Relaxed structures: R-3m Sb2Te3(0001) on P43212 SiO2(100)

4 cells of Sb2Te3(0001) on 1 of SiO2(100), with [10-10] along [010]; the film is strained by +1.4% and +0.4% in the plane and −0.9% along its normal. The learned potential PET-MAD placed the film on the substrate, for up to three pairs of terminations. DFT then relaxed up to 6 Å on each side of the interface, with the rest of the substrate held and the rest of the film rigid, and the same atoms of each slab alone.

The interface (60 O, 24 Sb, 30 Si and 36 Te atoms), relaxed in r2SCAN+rVV10:
150
Lattice="7.5179 0 0 0 8.595 0 0 0 60.48" pbc="T T F"
O 5.425 8.326 6.59
O 2.884 1.712 6.814
O 6.811 2.144 6.998
O 0.409 8.173 7.17
Si 6.629 0.675 7.376
Si 4.539 7.324 7.411
O 2.97 7.532 7.509
O 5.07 5.899 7.788
Si 1.45 7.311 7.927
Si 2.995 2.366 8.209
O 4.224 3.443 8.419
O 1.241 5.816 8.382
O 1.683 3.193 8.765
O 6.755 4.187 8.796
Si 5.223 4.587 8.815
O 6.209 0.15 8.947
Si 0.768 4.413 9.152
O 3.239 1.221 9.424
O 1.117 8.314 10.04
O 4.828 5.206 10.246
Si 6.958 0.003 10.392
Si 2.688 0.225 10.523
O 3.623 7.482 10.555
O 0.91 4.816 10.707
Si 4.832 6.528 11.147
O 6.284 7.283 11.076
O 6.717 1.27 11.35
O 2.735 0.877 11.995
Si 0.9 4.307 12.223
O 2.212 3.421 12.517
Si 6.199 2.158 12.641
O 7.082 3.495 12.599
O 4.649 2.574 12.661
O 4.639 6.021 12.652
Si 3.117 2.149 12.9
O 0.942 5.644 13.105
O 6.575 1.347 13.978
Si 4.401 6.446 14.183
O 2.878 1.724 14.431
Si 1.319 6.456 14.442
O 2.869 6.871 14.422
O 0.436 7.793 14.484
O 5.306 7.718 14.566
Si 6.617 0.01 14.86
O 4.783 5.174 15.088
O 1.024 5.569 15.754
Si 2.858 2.139 15.982
O 1.547 3.026 16.276
O 6.638 0.425 16.411
O 4.195 2.951 16.358
O 6.628 3.872 16.42
Si 5.078 4.288 16.4
Si 0.642 4.298 16.659
O 2.817 0.802 16.864
O 4.701 5.1 17.737
Si 6.876 0 17.942
O 0.88 4.723 18.19
O 3.323 7.248 18.243
O 0.89 8.17 18.181
Si 2.44 8.585 18.201
O 5.971 7.323 18.325
Si 4.659 6.437 18.619
O 6.494 1.272 18.847
O 2.718 0.866 19.517
Si 0.871 4.32 19.741
O 4.62 2.629 20.024
O 6.99 3.598 20.024
Si 6.175 2.222 20.121
O 2.132 3.376 20.078
O 4.517 5.989 20.165
Si 3.133 2.152 20.378
O 0.924 5.657 20.623
O 6.58 1.589 21.545
O 5.117 8.13 21.502
Si 4.275 6.775 21.556
O 0.224 7.888 21.809
O 3.096 1.722 21.936
Si 1.182 6.619 21.881
O 2.725 7.076 21.86
Si 6.426 0.145 22.28
O 4.858 5.851 22.745
O 1.326 3.193 23.059
Si 2.75 2.447 23.317
O 0.888 5.791 23.269
O 3.849 3.598 23.669
O 6.446 4.011 23.656
Si 0.499 4.334 23.818
Si 4.992 4.7 23.83
O 6.263 0.134 23.851
O 2.67 1.411 24.528
Te 5.787 1.395 25.658
Te 4.969 5.79 26.105
Te 1.308 7.711 26.091
Te 1.102 3.974 26.253
Sb 2.925 1.471 26.518
Sb 6.035 3.547 27.774
Sb 6.564 8.229 27.889
Sb 2.523 6.013 28.114
Te 0.16 1.596 29.675
Te 3.847 8.11 29.714
Te 3.799 3.662 29.81
Te 0.111 5.896 29.811
Sb 5.11 1.59 31.726
Sb 1.351 3.739 31.726
Sb 5.11 5.888 31.726
Sb 1.351 8.036 31.726
Te 2.612 1.591 33.411
Te 6.371 3.74 33.411
Te 2.612 5.889 33.411
Te 6.371 8.037 33.411
Te 0.083 1.591 36.41
Te 3.842 3.74 36.41
Te 0.083 5.888 36.41
Te 3.842 8.037 36.41
Sb 5.099 1.591 38.093
Sb 1.34 3.739 38.093
Sb 5.099 5.888 38.093
Sb 1.34 8.037 38.093
Te 2.6 1.59 40.05
Te 6.359 3.739 40.05
Te 2.6 5.888 40.05
Te 6.359 8.037 40.05
Sb 0.099 1.59 42.008
Sb 3.858 3.739 42.008
Sb 0.099 5.888 42.008
Sb 3.858 8.036 42.008
Te 5.118 1.591 43.693
Te 1.359 3.74 43.693
Te 5.118 5.889 43.693
Te 1.359 8.037 43.693
Te 2.589 1.591 46.692
Te 6.348 3.74 46.692
Te 2.589 5.888 46.692
Te 6.348 8.037 46.692
Sb 0.087 1.591 48.375
Sb 3.846 3.739 48.375
Sb 0.087 5.888 48.375
Sb 3.846 8.037 48.375
Te 5.112 1.592 50.326
Te 1.353 3.741 50.326
Te 5.112 5.89 50.326
Te 1.353 8.038 50.326
Sb 2.612 1.591 52.287
Sb 6.371 3.74 52.287
Sb 2.612 5.889 52.287
Sb 6.371 8.038 52.287
Te 0.116 1.59 53.964
Te 3.875 3.739 53.964
Te 0.116 5.888 53.964
Te 3.875 8.036 53.964

The strained slab of R-3m Sb2Te3(0001) alone (24 Sb and 36 Te atoms), relaxed in r2SCAN+rVV10:
60
Lattice="7.5179 0 0 0 8.595 0 0 0 40.96" pbc="T T F"
Te 5.04 1.593 6.568
Te 1.282 3.743 6.568
Te 5.041 5.893 6.567
Te 1.283 8.039 6.568
Sb 2.543 1.595 8.244
Sb 6.302 3.744 8.243
Sb 2.545 5.892 8.244
Sb 6.303 8.041 8.245
Te 0.047 1.597 10.202
Te 3.805 3.744 10.204
Te 0.049 5.893 10.202
Te 3.805 8.043 10.205
Sb 5.073 1.595 12.155
Sb 1.314 3.744 12.155
Sb 5.073 5.892 12.155
Sb 1.314 8.041 12.155
Te 2.574 1.596 13.841
Te 6.333 3.745 13.841
Te 2.574 5.894 13.841
Te 6.333 8.042 13.841
Te 0.046 1.596 16.839
Te 3.805 3.744 16.839
Te 0.046 5.893 16.839
Te 3.805 8.042 16.839
Sb 5.061 1.595 18.523
Sb 1.302 3.744 18.523
Sb 5.061 5.893 18.523
Sb 1.302 8.042 18.523
Te 2.562 1.595 20.479
Te 6.321 3.744 20.479
Te 2.562 5.893 20.479
Te 6.321 8.041 20.479
Sb 0.061 1.595 22.438
Sb 3.82 3.744 22.438
Sb 0.061 5.892 22.438
Sb 3.82 8.041 22.438
Te 5.08 1.596 24.123
Te 1.321 3.745 24.123
Te 5.08 5.894 24.123
Te 1.321 8.042 24.123
Te 2.552 1.596 27.122
Te 6.311 3.744 27.122
Te 2.552 5.893 27.122
Te 6.311 8.042 27.122
Sb 0.049 1.595 28.805
Sb 3.808 3.744 28.805
Sb 0.049 5.893 28.805
Sb 3.808 8.042 28.805
Te 5.074 1.597 30.756
Te 1.315 3.746 30.756
Te 5.074 5.894 30.756
Te 1.315 8.043 30.756
Sb 2.575 1.596 32.716
Sb 6.334 3.745 32.716
Sb 2.575 5.894 32.716
Sb 6.334 8.043 32.716
Te 0.078 1.595 34.393
Te 3.837 3.744 34.393
Te 0.078 5.893 34.393
Te 3.837 8.041 34.393

The interface (60 O, 24 Sb, 30 Si and 36 Te atoms), relaxed in r2SCAN+rVV10:
150
Lattice="7.5179 0 0 0 8.595 0 0 0 60.48" pbc="T T F"
O 1.746 5.461 6.581
O 6.848 4.099 6.896
O 4.313 3.102 7.02
O 6.263 0.838 7.169
Si 3.008 2.274 7.41
O 1.6 2.917 7.407
Si 0.925 4.5 7.423
Si 5.441 4.102 7.546
O 3.165 0.785 7.818
Si 6.784 0.25 8.5
O 4.909 5.172 8.539
O 0.836 8.269 8.605
O 0.649 4.699 9.016
Si 2.357 8.466 8.99
O 3.238 7.124 9.06
O 5.908 7.562 9.135
Si 4.71 6.573 9.436
O 6.763 1.399 9.692
O 2.578 0.732 10.347
Si 0.804 4.277 10.559
O 2.097 3.292 10.725
O 4.579 2.41 10.825
Si 6.193 2.159 10.961
O 4.678 6.044 10.953
O 6.941 3.594 11.058
Si 3.033 2.043 11.18
O 1.006 5.618 11.416
O 6.575 1.347 12.29
Si 4.401 6.446 12.495
O 2.878 1.724 12.744
O 2.869 6.871 12.734
Si 1.319 6.456 12.754
O 0.436 7.793 12.796
O 5.306 7.718 12.878
Si 6.617 0.01 13.173
O 4.783 5.174 13.4
O 1.024 5.569 14.066
Si 2.858 2.139 14.294
O 1.547 3.026 14.589
O 6.638 0.425 14.723
O 4.195 2.951 14.67
O 6.628 3.872 14.732
Si 5.078 4.288 14.712
Si 0.642 4.298 14.971
O 2.817 0.802 15.177
O 4.701 5.1 16.049
Si 6.876 0 16.254
O 0.88 4.723 16.503
O 0.89 8.17 16.493
Si 2.44 8.585 16.513
O 3.323 7.248 16.555
O 5.971 7.323 16.637
Si 4.659 6.437 16.932
O 6.494 1.272 17.159
O 2.735 0.877 17.825
Si 0.9 4.307 18.053
O 2.212 3.421 18.347
O 7.082 3.495 18.429
Si 6.199 2.158 18.471
O 4.649 2.574 18.491
O 4.639 6.021 18.482
Si 3.117 2.149 18.73
O 0.942 5.644 18.936
O 6.665 1.34 19.763
Si 4.425 6.511 20.003
O 2.783 1.683 20.247
O 2.888 6.938 20.216
Si 1.368 6.402 20.293
O 0.407 7.684 20.411
O 5.298 7.814 20.37
Si 6.656 0.039 20.689
O 4.824 5.279 20.962
O 1.308 5.408 21.558
Si 2.995 2.093 21.787
O 4.412 2.836 21.852
O 6.815 3.797 21.9
Si 5.267 4.165 22.035
O 6.753 0.602 22.204
O 1.77 2.959 22.354
Si 0.745 4.22 22.506
O 3.18 0.795 22.751
O 6.259 6.906 23.153
O 1.165 7.758 23.28
O 4.889 4.726 23.536
Si 7.13 8.272 23.487
Si 2.617 8.237 23.694
O 3.644 7.006 23.765
O 0.569 4.625 24.044
Si 5.06 6.26 23.977
O 6.884 0.244 24.926
Te 1.889 4.551 25.747
Te 5.773 2.453 26.028
Te 2.238 0.348 26.145
Te 5.773 6.497 26.374
Sb 4.316 4.367 27.646
Sb 0.706 2.643 27.698
Sb 4.68 0.385 27.801
Sb 1.119 6.566 27.904
Te 7.157 4.55 29.672
Te 7.176 0.227 29.759
Te 3.362 2.3 29.839
Te 3.393 6.704 29.771
Sb 2.127 0.219 31.734
Sb 5.886 2.368 31.734
Sb 2.127 4.516 31.734
Sb 5.886 6.665 31.734
Te 4.626 0.22 33.419
Te 0.867 2.369 33.419
Te 4.626 4.518 33.419
Te 0.867 6.666 33.419
Te 7.155 0.22 36.418
Te 3.396 2.368 36.418
Te 7.155 4.517 36.418
Te 3.396 6.666 36.418
Sb 2.139 0.219 38.101
Sb 5.898 2.368 38.101
Sb 2.139 4.517 38.101
Sb 5.898 6.666 38.101
Te 4.638 0.219 40.058
Te 0.879 2.368 40.058
Te 4.638 4.517 40.058
Te 0.879 6.665 40.058
Sb 7.139 0.219 42.016
Sb 3.38 2.368 42.016
Sb 7.139 4.516 42.016
Sb 3.38 6.665 42.016
Te 2.12 0.22 43.701
Te 5.879 2.369 43.701
Te 2.12 4.518 43.701
Te 5.879 6.666 43.701
Te 4.649 0.22 46.7
Te 0.89 2.368 46.7
Te 4.649 4.517 46.7
Te 0.89 6.666 46.7
Sb 7.151 0.219 48.383
Sb 3.392 2.368 48.383
Sb 7.151 4.517 48.383
Sb 3.392 6.666 48.383
Te 2.126 0.221 50.335
Te 5.885 2.37 50.335
Te 2.126 4.518 50.335
Te 5.885 6.667 50.335
Sb 4.626 0.22 52.295
Sb 0.867 2.369 52.295
Sb 4.626 4.518 52.295
Sb 0.867 6.666 52.295
Te 7.122 0.219 53.972
Te 3.363 2.368 53.972
Te 7.122 4.516 53.972
Te 3.363 6.665 53.972

The interface (60 O, 24 Sb, 30 Si and 36 Te atoms), relaxed in r2SCAN+rVV10:
150
Lattice="7.5179 0 0 0 8.595 0 0 0 64" pbc="T T F"
O 2.348 1.665 7.368
O 0.41 5.313 8.642
Si 2.654 2.172 8.782
O 3.995 3.246 8.892
O 1.506 2.927 9.674
Si 0.515 4.219 9.699
Si 5.073 3.916 9.76
O 3.174 1.014 9.895
O 6.528 3.381 9.907
O 4.623 5.135 10.656
O 1.015 8.225 10.814
Si 2.581 0.146 11.077
O 0.76 4.821 11.231
O 6.075 7.225 11.266
O 3.421 7.376 11.258
Si 7.081 8.412 11.316
Si 4.657 6.44 11.594
O 6.58 1.168 11.914
O 2.535 0.898 12.509
Si 0.853 4.331 12.725
O 4.608 2.451 13.042
O 2.177 3.458 13.075
O 7.025 3.511 13.139
O 4.675 6.046 13.143
Si 6.181 2.167 13.181
Si 3.041 2.143 13.4
O 0.898 5.668 13.622
O 6.575 1.347 14.489
Si 4.401 6.446 14.694
O 2.878 1.724 14.942
O 2.869 6.871 14.933
Si 1.319 6.456 14.953
O 0.436 7.793 14.995
O 5.306 7.718 15.077
Si 6.617 0.01 15.371
O 4.783 5.174 15.599
O 1.024 5.569 16.265
Si 2.858 2.139 16.492
O 1.547 3.026 16.787
O 6.638 0.425 16.922
O 4.195 2.951 16.869
O 6.628 3.872 16.931
Si 5.078 4.288 16.911
Si 0.642 4.298 17.17
O 2.817 0.802 17.375
O 4.701 5.1 18.247
Si 6.876 0 18.453
O 0.88 4.723 18.701
O 0.89 8.17 18.692
Si 2.44 8.585 18.712
O 3.323 7.248 18.754
O 5.971 7.323 18.836
Si 4.659 6.437 19.13
O 6.494 1.272 19.358
O 2.735 0.877 20.024
Si 0.9 4.307 20.251
O 2.212 3.421 20.546
O 7.082 3.495 20.628
Si 6.199 2.158 20.67
O 4.649 2.574 20.69
O 4.639 6.021 20.68
Si 3.117 2.149 20.929
O 0.942 5.644 21.134
O 6.584 1.366 21.988
Si 4.5 6.401 22.242
O 0.562 7.889 22.335
Si 1.361 6.501 22.442
O 2.836 1.694 22.458
O 2.947 6.761 22.51
O 5.418 7.684 22.569
Si 6.72 0.015 22.838
O 4.98 5.116 23.082
O 0.871 5.767 23.801
Si 2.941 2.21 23.989
O 4.43 2.781 24.187
O 1.827 3.372 24.182
O 6.844 0.49 24.353
Si 5.187 4.186 24.395
O 6.764 3.849 24.59
Si 0.742 4.44 24.712
O 2.657 1.057 25.068
O 6.048 6.961 25.612
O 4.547 4.89 25.685
O 3.386 7.218 25.668
Si 6.827 8.384 25.819
O 0.883 8.015 26.126
Si 2.425 8.431 26.093
Si 4.674 6.402 26.296
O 6.114 0.67 26.916
O 4.652 6.426 27.875
Te 6.755 2.175 28.48
Te 3.05 0.286 28.562
Te 3.037 4.365 28.604
Te 7.032 6.416 28.792
Sb 1.658 2.389 30.105
Sb 1.942 6.482 30.269
Sb 5.813 0.032 30.406
Sb 5.696 4.296 30.365
Te 0.555 0.079 32.265
Te 4.343 2.216 32.301
Te 0.603 4.454 32.252
Te 4.436 6.556 32.419
Sb 3.1 0.097 34.27
Sb 6.859 2.246 34.27
Sb 3.1 4.394 34.27
Sb 6.859 6.543 34.27
Te 5.599 0.098 35.956
Te 1.84 2.247 35.956
Te 5.599 4.396 35.956
Te 1.84 6.544 35.956
Te 0.61 0.098 38.954
Te 4.369 2.247 38.954
Te 0.61 4.395 38.954
Te 4.369 6.544 38.954
Sb 3.112 0.097 40.638
Sb 6.871 2.246 40.638
Sb 3.112 4.395 40.638
Sb 6.871 6.544 40.638
Te 5.611 0.097 42.594
Te 1.852 2.246 42.594
Te 5.611 4.395 42.594
Te 1.852 6.543 42.594
Sb 0.594 0.097 44.553
Sb 4.353 2.246 44.553
Sb 0.594 4.394 44.553
Sb 4.353 6.543 44.553
Te 3.093 0.098 46.238
Te 6.852 2.247 46.238
Te 3.093 4.396 46.238
Te 6.852 6.544 46.238
Te 5.622 0.098 49.237
Te 1.863 2.247 49.237
Te 5.622 4.395 49.237
Te 1.863 6.544 49.237
Sb 0.606 0.097 50.92
Sb 4.365 2.246 50.92
Sb 0.606 4.395 50.92
Sb 4.365 6.544 50.92
Te 3.099 0.099 52.871
Te 6.858 2.248 52.871
Te 3.099 4.396 52.871
Te 6.858 6.545 52.871
Sb 5.599 0.098 54.831
Sb 1.84 2.247 54.831
Sb 5.599 4.396 54.831
Sb 1.84 6.545 54.831
Te 0.577 0.097 56.508
Te 4.336 2.246 56.508
Te 0.577 4.394 56.508
Te 4.336 6.543 56.508
